Relaxed crystal structures

BaAl2Si2O8 (P-3), relaxed in r2SCAN:
{"group": "P-3", "cell": {"a": 5.298, "c": 7.824}, "sites": [["Ba", "1a", 0, 0, 0], ["Si", "2d", "1/3", "2/3", 0.2843], ["Al", "2d", "1/3", "2/3", 0.7049], ["O", "2d", "1/3", "2/3", 0.4872], ["O", "6g", 0.4269, 0.4382, 0.2076]]}

BeAl2Si2O8 (I41/acd), relaxed in r2SCAN:
{"group": "I4_1/acd", "origin": 1, "cell": {"a": 10.814, "c": 7.707}, "sites": [["Be", "8a", 0, 0, 0], ["Al", "16e", 0.25, 0.1152, 0.125], ["Si", "16f", 0.6296, 0.6296, 0.25], ["O", "32g", 0.1247, 0.9935, 0.1257], ["O", "32g", 0.1315, 0.7515, 0.1171]]}

BeAl2Ge2O8 (I41/acd), relaxed in r2SCAN:
{"group": "I4_1/acd", "origin": 1, "cell": {"a": 10.995, "c": 7.984}, "sites": [["Be", "8a", 0, 0, 0], ["Al", "16e", 0.25, 0.1173, 0.125], ["Ge", "16f", 0.6292, 0.6292, 0.25], ["O", "32g", 0.1242, -0.0008, 0.1184], ["O", "32g", 0.1318, 0.7466, 0.1102]]}

BeGe2B2O8 (I41/acd), relaxed in r2SCAN:
{"group": "I4_1/acd", "origin": 1, "cell": {"a": 10.483, "c": 7.325}, "sites": [["Be", "8a", 0, 0, 0], ["Ge", "16e", 0.25, 0.1058, 0.125], ["B", "16f", 0.6307, 0.6307, 0.25], ["O", "32g", 0.1246, 0.9837, 0.1325], ["O", "32g", 0.1293, 0.7526, 0.1254]]}

BeGa2Si2O8 (I41/acd), relaxed in r2SCAN:
{"group": "I4_1/acd", "origin": 1, "cell": {"a": 11.051, "c": 7.798}, "sites": [["Be", "8a", 0, 0, 0], ["Ga", "16e", 0.25, 0.1119, 0.125], ["Si", "16f", 0.6293, 0.6293, 0.25], ["O", "32g", 0.1217, 0.9901, 0.125], ["O", "32g", 0.1296, 0.7524, 0.1225]]}

SrGe2B2O8 (Pnma), relaxed in r2SCAN:
{"group": "Pnam", "cell": {"a": 8.27, "b": 9.175, "c": 8.117}, "sites": [["Sr", "4c", 0.3883, 0.0703, 0.25], ["B", "8d", 0.2592, 0.4183, 0.414], ["Ge", "8d", 0.052, 0.1899, 0.9471], ["O", "8d", 0.1952, 0.058, 0.9961], ["O", "8d", 0.1246, 0.3675, 0.9733], ["O", "8d", 0.3921, 0.3146, 0.0862], ["O", "4c", 0.5304, 0.6713, 0.25], ["O", "4c", 0.1925, 0.4356, 0.25]]}

MgAl2Si2O8 (Cmce), relaxed in r2SCAN:
{"group": "Cmce", "cell": {"a": 5.775, "b": 10.698, "c": 7.777}, "sites": [["Mg", "4a", 0, 0, 0], ["Al", "8e", 0.25, 0.1373, 0.25], ["Si", "8f", 0, 0.3758, 0.1071], ["O", "8f", 0, 0.2477, 0.2264], ["O", "8f", 0, 0.0003, 0.2559], ["O", "16g", 0.2703, 0.1223, 0.0124]]}

BaAl2Si2O8 (P21/c), relaxed in r2SCAN:
{"group": "P2_1/a", "cell": {"a": 9.08, "b": 9.606, "c": 8.588, "beta": 90.17}, "sites": [["Ba", "4e", 0.3973, 0.0886, 0.2509], ["Al", "4e", 0.2754, 0.4215, 0.0694], ["Al", "4e", 0.0638, 0.1932, 0.5724], ["Si", "4e", 0.2679, 0.4166, 0.4373], ["Si", "4e", 0.0684, 0.1988, 0.9409], ["O", "4e", 0.1961, 0.0903, 0.9994], ["O", "4e", 0.1944, 0.0727, 0.5037], ["O", "4e", 0.1278, 0.3592, 0.9559], ["O", "4e", 0.1316, 0.3636, 0.5456], ["O", "4e", 0.43, 0.3153, 0.0596], ["O", "4e", 0.4094, 0.315, 0.4498], ["O", "4e", 0.0199, 0.1647, 0.765], ["O", "4e", 0.2061, 0.4117, 0.2592]]}
